Relaxed structures from a DFT study of pyridine adsorbed on bare TiN(111), ending in Ti

They can include metastable forms and reference structures, such as a clean host or a free molecule. Learned potentials proposed many of the starting structures, and made any amorphous part.

A slab (C5H5N37O12Ti48), relaxed in rev-vdW-DF2 with the first 48 atoms held:
107
Lattice="10.362 0 0 -5.181 8.9737 0 0 0 29.0406" pbc="T T F"
O 1.727 0 5.007
O 6.908 0 5.007
O -0.863 1.496 5.007
O 4.317 1.496 5.007
O 1.727 2.991 5.007
O 6.908 2.991 5.007
O -0.863 4.487 5.007
O 4.317 4.487 5.007
O -3.454 5.982 5.007
O 1.727 5.982 5.007
O -0.863 7.479 5.007
O 4.317 7.479 5.007
Ti 3.454 0 5.958
Ti 8.635 0 5.958
Ti 0.863 1.496 5.958
Ti 6.045 1.496 5.958
Ti -1.727 2.991 5.958
Ti 3.454 2.991 5.958
Ti 0.863 4.487 5.958
Ti 6.045 4.487 5.958
Ti -1.727 5.982 5.958
Ti 3.454 5.982 5.958
Ti -4.317 7.479 5.958
Ti 0.863 7.479 5.958
N 0 0 7.18
N 5.181 0 7.18
N 2.591 1.496 7.18
N 7.772 1.496 7.18
N 0 2.991 7.18
N 5.181 2.991 7.18
N -2.591 4.487 7.18
N 2.591 4.487 7.18
N 0 5.982 7.18
N 5.181 5.982 7.18
N -2.591 7.479 7.18
N 2.591 7.479 7.18
Ti 1.727 0 8.401
Ti 6.908 0 8.401
Ti -0.863 1.496 8.401
Ti 4.317 1.496 8.401
Ti 1.727 2.991 8.401
Ti 6.908 2.991 8.401
Ti -0.863 4.487 8.401
Ti 4.317 4.487 8.401
Ti -3.454 5.982 8.401
Ti 1.727 5.982 8.401
Ti -0.863 7.479 8.401
Ti 4.317 7.479 8.401
N 3.457 0.002 9.623
N 8.618 0.004 9.642
N 0.85 1.501 9.635
N 6.051 1.51 9.639
N -1.724 2.995 9.649
N 3.464 3.005 9.64
N 0.875 4.479 9.648
N 6.055 4.5 9.647
N -1.716 5.974 9.639
N 3.454 5.984 9.65
N 0.872 7.468 9.638
N 6.032 7.479 9.634
Ti 5.215 0.002 10.831
Ti 2.58 1.52 10.825
Ti -2.605 7.453 10.826
Ti 10.337 0.002 10.884
Ti 7.76 1.515 10.894
Ti -0.007 2.977 10.891
Ti 5.191 3.006 10.896
Ti -2.568 4.496 10.903
Ti 2.613 4.482 10.903
Ti 0.013 5.969 10.891
Ti 5.174 5.999 10.891
Ti 2.577 7.46 10.897
N 1.674 0.003 11.989
N 4.331 1.499 12.036
N -0.851 7.483 12.037
N 6.908 0.004 12.113
N -0.861 1.502 12.14
N 1.74 2.989 12.129
N 6.913 2.993 12.148
N -0.854 4.485 12.141
N 4.327 4.493 12.14
N -3.441 5.992 12.129
N 1.735 5.988 12.149
N 4.32 7.479 12.14
Ti 3.387 0.009 13.065
Ti 8.643 0.007 13.197
Ti 0.96 1.445 13.248
Ti -1.714 2.996 13.225
Ti 0.873 4.495 13.202
Ti 6.055 4.495 13.201
Ti 3.468 5.988 13.226
Ti -4.22 7.542 13.25
Ti 5.969 1.454 13.294
Ti 3.498 2.895 13.284
Ti -1.682 6.092 13.283
Ti 0.788 7.533 13.291
N 4.922 0.002 14.523
C 2.823 1.316 14.877
C -2.358 7.667 14.877
C 2.059 0.005 14.958
C 4.358 1.299 14.958
C -0.824 7.68 14.959
H 2.411 2.073 15.56
H -2.773 6.91 15.56
H 1.256 0.005 15.702
H 4.752 1.642 15.929
H -0.431 7.335 15.929

A slab (C5H5N37O12Ti48), relaxed in vdW-DF2 with the first 48 atoms held:
107
Lattice="10.6041 0 0 -5.3021 9.1834 0 0 0 29.7192" pbc="T T F"
O 1.768 0 5.124
O 7.069 0 5.124
O -0.883 1.531 5.124
O 4.418 1.531 5.124
O 1.768 3.061 5.124
O 7.069 3.061 5.124
O -0.883 4.592 5.124
O 4.418 4.592 5.124
O -3.535 6.122 5.124
O 1.768 6.122 5.124
O -0.883 7.653 5.124
O 4.418 7.653 5.124
Ti 3.534 0 6.098
Ti 8.837 0 6.098
Ti 0.883 1.531 6.098
Ti 6.186 1.531 6.098
Ti -1.768 3.061 6.098
Ti 3.534 3.061 6.098
Ti 0.883 4.592 6.098
Ti 6.186 4.592 6.098
Ti -1.768 6.122 6.098
Ti 3.534 6.122 6.098
Ti -4.418 7.653 6.098
Ti 0.883 7.653 6.098
N 0 0 7.348
N 5.302 0 7.348
N 2.651 1.531 7.348
N 7.953 1.531 7.348
N 0 3.061 7.348
N 5.302 3.061 7.348
N -2.651 4.592 7.348
N 2.651 4.592 7.348
N 0 6.122 7.348
N 5.302 6.122 7.348
N -2.651 7.653 7.348
N 2.651 7.653 7.348
Ti 1.768 0 8.597
Ti 7.069 0 8.597
Ti -0.883 1.531 8.597
Ti 4.418 1.531 8.597
Ti 1.768 3.061 8.597
Ti 7.069 3.061 8.597
Ti -0.883 4.592 8.597
Ti 4.418 4.592 8.597
Ti -3.535 6.122 8.597
Ti 1.768 6.122 8.597
Ti -0.883 7.653 8.597
Ti 4.418 7.653 8.597
N 3.537 0.001 9.845
N 8.82 0.003 9.863
N 0.871 1.536 9.855
N 6.191 1.542 9.862
N -1.766 3.066 9.872
N 3.544 3.073 9.863
N 0.893 4.584 9.869
N 6.195 4.603 9.869
N -1.758 6.115 9.862
N 3.534 6.121 9.873
N 0.89 7.645 9.862
N 6.174 7.652 9.854
Ti 5.342 0.002 11.087
Ti 10.585 0.001 11.137
Ti 2.638 1.557 11.073
Ti 7.937 1.552 11.145
Ti -0.011 3.046 11.135
Ti 5.31 3.074 11.148
Ti 0.011 6.109 11.142
Ti 5.291 6.138 11.135
Ti -2.668 7.623 11.074
Ti 2.633 7.631 11.147
Ti -2.628 4.606 11.158
Ti 2.674 4.58 11.159
N 1.703 0.001 12.268
N 4.431 1.528 12.322
N -0.873 7.661 12.323
N 7.071 0.002 12.394
N -0.883 1.538 12.417
N 1.779 3.059 12.415
N 7.077 3.063 12.428
N -0.876 4.59 12.421
N 4.427 4.595 12.421
N -3.523 6.129 12.415
N 1.777 6.125 12.429
N 4.418 7.65 12.417
Ti 3.434 0.008 13.367
Ti 8.846 0.006 13.496
Ti -1.753 3.066 13.532
Ti 0.891 4.601 13.503
Ti 6.194 4.596 13.503
Ti 3.55 6.125 13.533
Ti 0.968 1.492 13.55
Ti 6.119 1.496 13.62
Ti 3.595 2.96 13.615
Ti -1.705 6.234 13.612
Ti -4.334 7.701 13.553
Ti 0.816 7.698 13.617
N 5.049 -0.001 14.837
C 2.97 1.312 15.285
C 4.504 1.31 15.326
C -2.333 7.871 15.283
C -0.799 7.872 15.325
C 2.234 0 15.368
H 2.539 2.079 15.929
H -2.764 7.104 15.928
H 1.355 0 16.005
H 4.924 1.624 16.286
H -0.379 7.556 16.285
